Relaxed structures: KSn2AsBr2

Films of KSn2AsBr2 with (11-20) faces were cut to different thicknesses. Each has the bulk's composition, and bare surfaces. Indices refer to the conventional cell of the ordered crystal (P-6m2). The in-plane lattice was held at the bulk's, and all atoms relaxed.

KSn2AsBr2 (P-6m2), relaxed in r2SCAN (VASP):
{"group": "P-6m2", "cell": {"a": 4.22, "c": 12.133}, "sites": [["As", "1c", "1/3", "2/3", 0], ["Br", "2g", 0, 0, 0.3252], ["K", "1f", "2/3", "1/3", 0.5], ["Sn", "2i", "2/3", "1/3", 0.1388]]}

KSn2AsBr2 (P-6m2), relaxed in PBE (CP2K):
{"group": "P-6m2", "cell": {"a": 4.294, "c": 12.212}, "sites": [["As", "1c", "1/3", "2/3", 0], ["Br", "2g", 0, 0, 0.3248], ["K", "1f", "2/3", "1/3", 0.5], ["Sn", "2i", "2/3", "1/3", 0.1395]]}

The (11-20) surface of KSn2AsBr2 (P-6m2), 4.2 Å film, relaxed in r2SCAN (VASP):
12
Lattice="12.1323 0 0 0 7.3095 0 0 0 15.0869" pbc="T T F"
Br 3.789 3.328 6.495
Br 8.344 3.328 6.495
K 6.066 5.666 6.549
As 0 1.443 6.697
Sn 1.707 6.518 6.734
Sn 10.426 6.518 6.734
Sn 1.707 2.864 8.353
Sn 10.426 2.864 8.353
As 0 5.098 8.39
K 6.066 2.011 8.538
Br 3.789 6.983 8.592
Br 8.344 6.983 8.592

The (11-20) surface of KSn2AsBr2 (P-6m2), 4.2 Å film, relaxed in PBE (CP2K):
12
Lattice="12.2137 0 0 0 7.4366 0 0 0 15.0869" pbc="T T F"
Br 3.865 3.438 6.422
Br 8.349 3.438 6.422
As 0 1.405 6.631
K 6.107 5.835 6.556
Sn 1.738 6.576 6.776
Sn 10.476 6.576 6.776
Sn 1.738 2.858 8.311
Sn 10.476 2.858 8.311
K 6.107 2.117 8.531
As 0 5.124 8.456
Br 3.865 7.156 8.664
Br 8.349 7.156 8.664

The (11-20) surface of KSn2AsBr2 (P-6m2), 6.3 Å film, relaxed in r2SCAN (VASP):
18
Lattice="12.1323 0 0 0 7.3095 0 0 0 17.1737" pbc="T T F"
K 6.066 5.624 6.211
Br 3.835 3.338 6.461
Br 8.297 3.338 6.461
As 0 1.293 6.554
Sn 1.678 6.54 6.751
Sn 10.454 6.54 6.751
K 6.066 2.382 8.587
Sn 1.785 2.632 8.587
Sn 10.347 2.632 8.587
As 0 5.116 8.587
Br 4.047 7.147 8.587
Br 8.085 7.147 8.587
Sn 1.678 6.54 10.423
Sn 10.454 6.54 10.423
As 0 1.293 10.62
Br 3.835 3.338 10.713
Br 8.297 3.338 10.713
K 6.066 5.624 10.963

The (11-20) surface of KSn2AsBr2 (P-6m2), 6.3 Å film, relaxed in PBE (CP2K):
18
Lattice="12.2137 0 0 0 7.4366 0 0 0 17.1737" pbc="T T F"
K 6.107 5.757 6.169
Br 3.827 3.475 6.432
Br 8.386 3.475 6.432
As 0 1.257 6.489
Sn 1.706 6.6 6.739
Sn 10.507 6.6 6.739
K 6.107 2.507 8.587
Sn 1.795 2.593 8.587
Sn 10.419 2.593 8.587
As 0 5.135 8.587
Br 4.135 7.323 8.587
Br 8.079 7.323 8.587
Sn 1.706 6.6 10.435
Sn 10.507 6.6 10.435
As 0 1.257 10.685
Br 3.827 3.475 10.742
Br 8.386 3.475 10.742
K 6.107 5.757 11.005

The (11-20) surface of KSn2AsBr2 (P-6m2), 8.3 Å film, relaxed in r2SCAN (VASP):
24
Lattice="12.1323 0 0 0 7.3095 0 0 0 19.2606" pbc="T T F"
K 6.066 5.726 5.996
Br 3.755 3.516 6.383
Br 8.378 3.516 6.383
As 0 1.266 6.66
Sn 1.731 6.376 6.707
Sn 10.402 6.376 6.707
Br 4.051 7.112 8.255
Br 8.082 7.112 8.255
K 6.066 2.424 8.394
Sn 1.678 2.581 8.443
Sn 10.454 2.581 8.443
As 0 5.018 8.477
As 0 1.364 10.783
Sn 1.678 6.235 10.818
Sn 10.454 6.235 10.818
K 6.066 6.079 10.866
Br 4.051 3.457 11.006
Br 8.082 3.457 11.006
Sn 1.731 2.721 12.553
Sn 10.402 2.721 12.553
As 0 4.921 12.601
Br 3.755 7.17 12.878
Br 8.378 7.17 12.878
K 6.066 2.071 13.265

The (11-20) surface of KSn2AsBr2 (P-6m2), 8.3 Å film, relaxed in PBE (CP2K):
24
Lattice="12.2137 0 0 0 7.4366 0 0 0 19.2606" pbc="T T F"
K 6.107 5.883 5.984
Br 3.778 3.633 6.303
Br 8.436 3.633 6.303
As 0 1.238 6.586
Sn 1.745 6.44 6.716
Sn 10.469 6.44 6.716
K 6.107 2.513 8.32
Br 4.103 7.288 8.304
Br 8.111 7.288 8.304
Sn 1.714 2.563 8.413
Sn 10.5 2.563 8.413
As 0 5.051 8.513
As 0 1.333 10.748
Sn 1.714 6.282 10.847
Sn 10.5 6.282 10.847
K 6.107 6.232 10.941
Br 4.103 3.57 10.956
Br 8.111 3.57 10.956
Sn 1.745 2.722 12.545
Sn 10.469 2.722 12.545
As 0 4.957 12.675
Br 3.778 7.352 12.957
Br 8.436 7.352 12.957
K 6.107 2.164 13.277
